Relaxed structures: P63/mmc Mo2GaC(0001) on Fd-3m Ge(111)

7 cells of Mo2GaC(0001) on 4 of Ge(111), with [1-540] along [10-1]; the film is strained by −0.7% and −0.7% in the plane and +0.9% along its normal. The learned potential PET-MAD placed the film on the substrate, for up to three pairs of terminations. DFT then relaxed up to 6 Å on each side of the interface, with the rest of the substrate held and the rest of the film rigid, and the same atoms of each slab alone.

The interface (14 C, 14 Ga, 56 Ge, 4 H and 28 Mo atoms), relaxed in r2SCAN+rVV10:
116
Lattice="8.0016 0 0 -4.0008 6.9296 0 0 0 50.4" pbc="T T F"
H 2.011 1.156 7.541
H 6.012 1.156 7.541
H 0.01 4.621 7.541
H 4.011 4.621 7.541
Ge 2.009 1.157 9.083
Ge 6.01 1.157 9.083
Ge 0.009 4.622 9.083
Ge 4.01 4.622 9.083
Ge 0.008 2.312 9.862
Ge 4.009 2.312 9.862
Ge -1.992 5.776 9.862
Ge 2.008 5.776 9.862
Ge 0.007 2.311 12.307
Ge 4.008 2.311 12.307
Ge -1.993 5.775 12.307
Ge 2.008 5.775 12.307
Ge 0.007 0.001 13.129
Ge 4.008 0.001 13.129
Ge -1.993 3.465 13.129
Ge 2.007 3.465 13.129
Ge 0 0 15.578
Ge 4.001 0 15.578
Ge -2 3.465 15.578
Ge 2 3.465 15.578
Ge 2 1.155 16.395
Ge 6.001 1.155 16.395
Ge 0 4.62 16.395
Ge 4.001 4.62 16.395
Ge 2 1.155 18.845
Ge 6.001 1.155 18.845
Ge 0 4.62 18.845
Ge 4.001 4.62 18.845
Ge 0 2.31 19.661
Ge 4.001 2.31 19.661
Ge -2 5.775 19.661
Ge 2 5.775 19.661
Ge 0 2.31 22.111
Ge 4.001 2.31 22.111
Ge -2 5.775 22.111
Ge 2 5.775 22.111
Ge 0 0 22.928
Ge 4.001 0 22.928
Ge -2 3.465 22.928
Ge 2 3.465 22.928
Ge 2.02 3.457 25.338
Ge -0.039 0.093 25.416
Ge 5.943 3.384 25.418
Ge 0.102 6.878 25.404
Ge 2.089 1.148 26.077
Ge -0.022 4.523 26.11
Ge 3.962 4.689 26.116
Ge 5.984 1.142 26.522
Ge 2.36 1.125 28.498
Ge -0.235 4.31 28.537
Ge 3.842 4.966 28.547
Ge -2.001 5.802 29.4
Ge 5.983 1.153 29.534
Ge 0.425 2.119 29.596
Ge 3.897 2.762 29.612
Ge 1.628 5.475 29.614
Mo 0.337 3.83 31.737
Mo 3.153 4.731 31.735
Mo -0.289 0.931 31.767
Mo 2.552 1.848 31.777
Mo 5.365 2.729 31.759
Mo 0.959 6.764 31.769
Mo -1.988 5.77 31.902
C -0.836 2.488 32.941
C 2.013 3.475 32.92
C 4.871 4.431 32.937
C -0.25 5.459 32.941
C 2.594 6.418 32.92
C 1.43 0.507 32.953
C 4.294 1.501 32.957
Mo 3.176 0.174 34.14
Mo 0.878 2.156 34.136
Mo 3.737 3.143 34.137
Mo -1.404 4.098 34.128
Mo 1.452 5.124 34.136
Mo 4.279 6.106 34.121
Mo 6.02 1.147 34.16
Ga -0.276 0.836 36.236
Ga 2.582 1.826 36.236
Ga 5.44 2.816 36.236
Ga 0.296 3.805 36.236
Ga 3.154 4.795 36.236
Ga -1.99 5.785 36.236
Ga 0.867 6.775 36.236
Mo 3.155 0.179 38.346
Mo 6.012 1.169 38.346
Mo 0.868 2.159 38.346
Mo 3.726 3.149 38.346
Mo -1.418 4.139 38.346
Mo 1.44 5.129 38.346
Mo 4.298 6.119 38.346
C 1.438 0.51 39.543
C 4.296 1.5 39.543
C -0.848 2.49 39.543
C 2.01 3.48 39.543
C 4.867 4.47 39.543
C -0.277 5.46 39.543
C 2.581 6.45 39.543
Mo -0.274 0.842 40.719
Mo 2.584 1.831 40.719
Mo 5.442 2.821 40.719
Mo 0.298 3.811 40.719
Mo 3.156 4.801 40.719
Mo -1.988 5.791 40.719
Mo 0.87 6.781 40.719
Ga 3.161 0.181 42.819
Ga 6.019 1.171 42.819
Ga 0.875 2.161 42.819
Ga 3.733 3.151 42.819
Ga -1.411 4.141 42.819
Ga 1.447 5.131 42.819
Ga 4.304 6.121 42.819

The strained slab of P63/mmc Mo2GaC(0001) alone (14 C, 14 Ga and 28 Mo atoms), relaxed in r2SCAN+rVV10:
56
Lattice="8.0016 0 0 -4.0008 6.9296 0 0 0 25.6" pbc="T T F"
Mo -0.264 0.797 7.312
Mo 2.594 1.787 7.312
Mo 5.451 2.777 7.312
Mo 0.307 3.767 7.312
Mo 3.165 4.757 7.312
Mo -1.979 5.747 7.312
Mo 0.879 6.737 7.312
C 1.456 0.465 8.43
C 4.313 1.455 8.43
C -0.831 2.445 8.43
C 2.027 3.435 8.43
C 4.885 4.425 8.43
C -0.259 5.415 8.43
C 2.599 6.405 8.43
Mo 3.185 0.135 9.641
Mo 6.043 1.125 9.641
Mo 0.899 2.115 9.641
Mo 3.757 3.105 9.641
Mo -1.387 4.095 9.641
Mo 1.47 5.085 9.641
Mo 4.328 6.075 9.641
Ga -0.265 0.799 11.739
Ga 2.593 1.789 11.739
Ga 5.451 2.779 11.739
Ga 0.307 3.769 11.739
Ga 3.164 4.759 11.739
Ga -1.98 5.749 11.739
Ga 0.878 6.739 11.739
Mo 3.166 0.142 13.848
Mo 6.023 1.132 13.848
Mo 0.879 2.122 13.848
Mo 3.737 3.112 13.848
Mo -1.407 4.102 13.848
Mo 1.451 5.092 13.848
Mo 4.309 6.082 13.848
C 1.449 0.473 15.046
C 4.307 1.463 15.046
C -0.837 2.453 15.046
C 2.02 3.443 15.046
C 4.878 4.433 15.046
C -0.266 5.423 15.046
C 2.592 6.413 15.046
Mo -0.263 0.805 16.222
Mo 2.595 1.795 16.222
Mo 5.453 2.785 16.222
Mo 0.309 3.775 16.222
Mo 3.167 4.765 16.222
Mo -1.977 5.755 16.222
Mo 0.88 6.745 16.222
Ga 3.172 0.144 18.322
Ga 6.03 1.134 18.322
Ga 0.886 2.124 18.322
Ga 3.744 3.114 18.322
Ga -1.4 4.104 18.322
Ga 1.458 5.094 18.322
Ga 4.315 6.084 18.322
